Relaxed crystal structures

TlTaSe2 (P-6m2), relaxed in r2SCAN:
{"group": "P-6m2", "cell": {"a": 3.464, "c": 9.65}, "sites": [["Tl", "1a", 0, 0, 0], ["Ta", "1d", "1/3", "2/3", 0.5], ["Se", "2g", 0, 0, 0.329]]}

LiMoSe2 (F-43m), relaxed in r2SCAN:
{"group": "F-43m", "cell": {"a": 10.391}, "sites": [["Li", "16e", 0.1025, 0.1025, 0.1025], ["Mo", "16e", 0.6001, 0.6001, 0.6001], ["Se", "16e", 0.3663, 0.3663, 0.3663], ["Se", "16e", 0.8634, 0.8634, 0.8634]]}

LiBiSe2 (P-3m1), relaxed in r2SCAN:
{"group": "P-3m1", "cell": {"a": 4.083, "c": 6.796}, "sites": [["Bi", "1a", 0, 0, 0], ["Li", "1b", 0, 0, 0.5], ["Se", "2d", "1/3", "2/3", 0.2623]]}

LiBiSe2 (P-3m1), relaxed in r2SCANh:
{"group": "P-3m1", "cell": {"a": 4.072, "c": 6.787}, "sites": [["Bi", "1a", 0, 0, 0], ["Li", "1b", 0, 0, 0.5], ["Se", "2d", "1/3", "2/3", 0.2619]]}

LiSbSe2 (P-3m1), relaxed in r2SCAN:
{"group": "P-3m1", "cell": {"a": 4.014, "c": 6.719}, "sites": [["Sb", "1a", 0, 0, 0], ["Li", "1b", 0, 0, 0.5], ["Se", "2d", "1/3", "2/3", 0.2574]]}

LiInSe2 (P-3m1), relaxed in r2SCAN:
{"group": "P-3m1", "cell": {"a": 3.919, "c": 6.54}, "sites": [["In", "1a", 0, 0, 0], ["Li", "1b", 0, 0, 0.5], ["Se", "2d", "1/3", "2/3", 0.2432]]}

LiTlSe2 (P-3m1), relaxed in r2SCAN:
{"group": "P-3m1", "cell": {"a": 4.007, "c": 6.574}, "sites": [["Tl", "1a", 0, 0, 0], ["Li", "1b", 0, 0, 0.5], ["Se", "2d", "1/3", "2/3", 0.2537]]}

LiNbSe2 (P31m), relaxed in r2SCAN:
{"group": "P31m", "cell": {"a": 6.305, "c": 6.627}, "sites": [["Nb", "3c", 0.2718, 0, 0], ["Li", "3c", 0.3556, 0, 0.4873], ["Se", "1a", 0, 0, 0.2848], ["Se", "2b", "1/3", "2/3", 0.2233], ["Se", "3c", 0.6566, 0, 0.7559]]}

NaMoSe2 (P-1), no spin, relaxed in r2SCAN:
{"group": "P-1", "cell": {"a": 7.009, "b": 7.193, "c": 7.222, "alpha": 89.76, "beta": 90.14, "gamma": 60.65}, "sites": [["Na", "2i", 0.2291, 0.7926, 0.0062], ["Na", "2i", 0.751, 0.7516, 0.0217], ["Mo", "2i", 0.3044, 0.7048, 0.5003], ["Mo", "2i", 0.747, 0.6877, 0.5033], ["Se", "2i", 0.5865, 0.5648, 0.7522], ["Se", "2i", 0.0759, 0.607, 0.7212], ["Se", "2i", 0.5838, 0.0663, 0.6963], ["Se", "2i", 0.087, 0.0928, 0.6763]]}

NaTaSe2 (P-6m2), relaxed in r2SCAN:
{"group": "P-6m2", "cell": {"a": 3.53, "c": 7.527}, "sites": [["Na", "1a", 0, 0, 0], ["Ta", "1b", 0, 0, 0.5], ["Se", "2h", "1/3", "2/3", 0.2815]]}
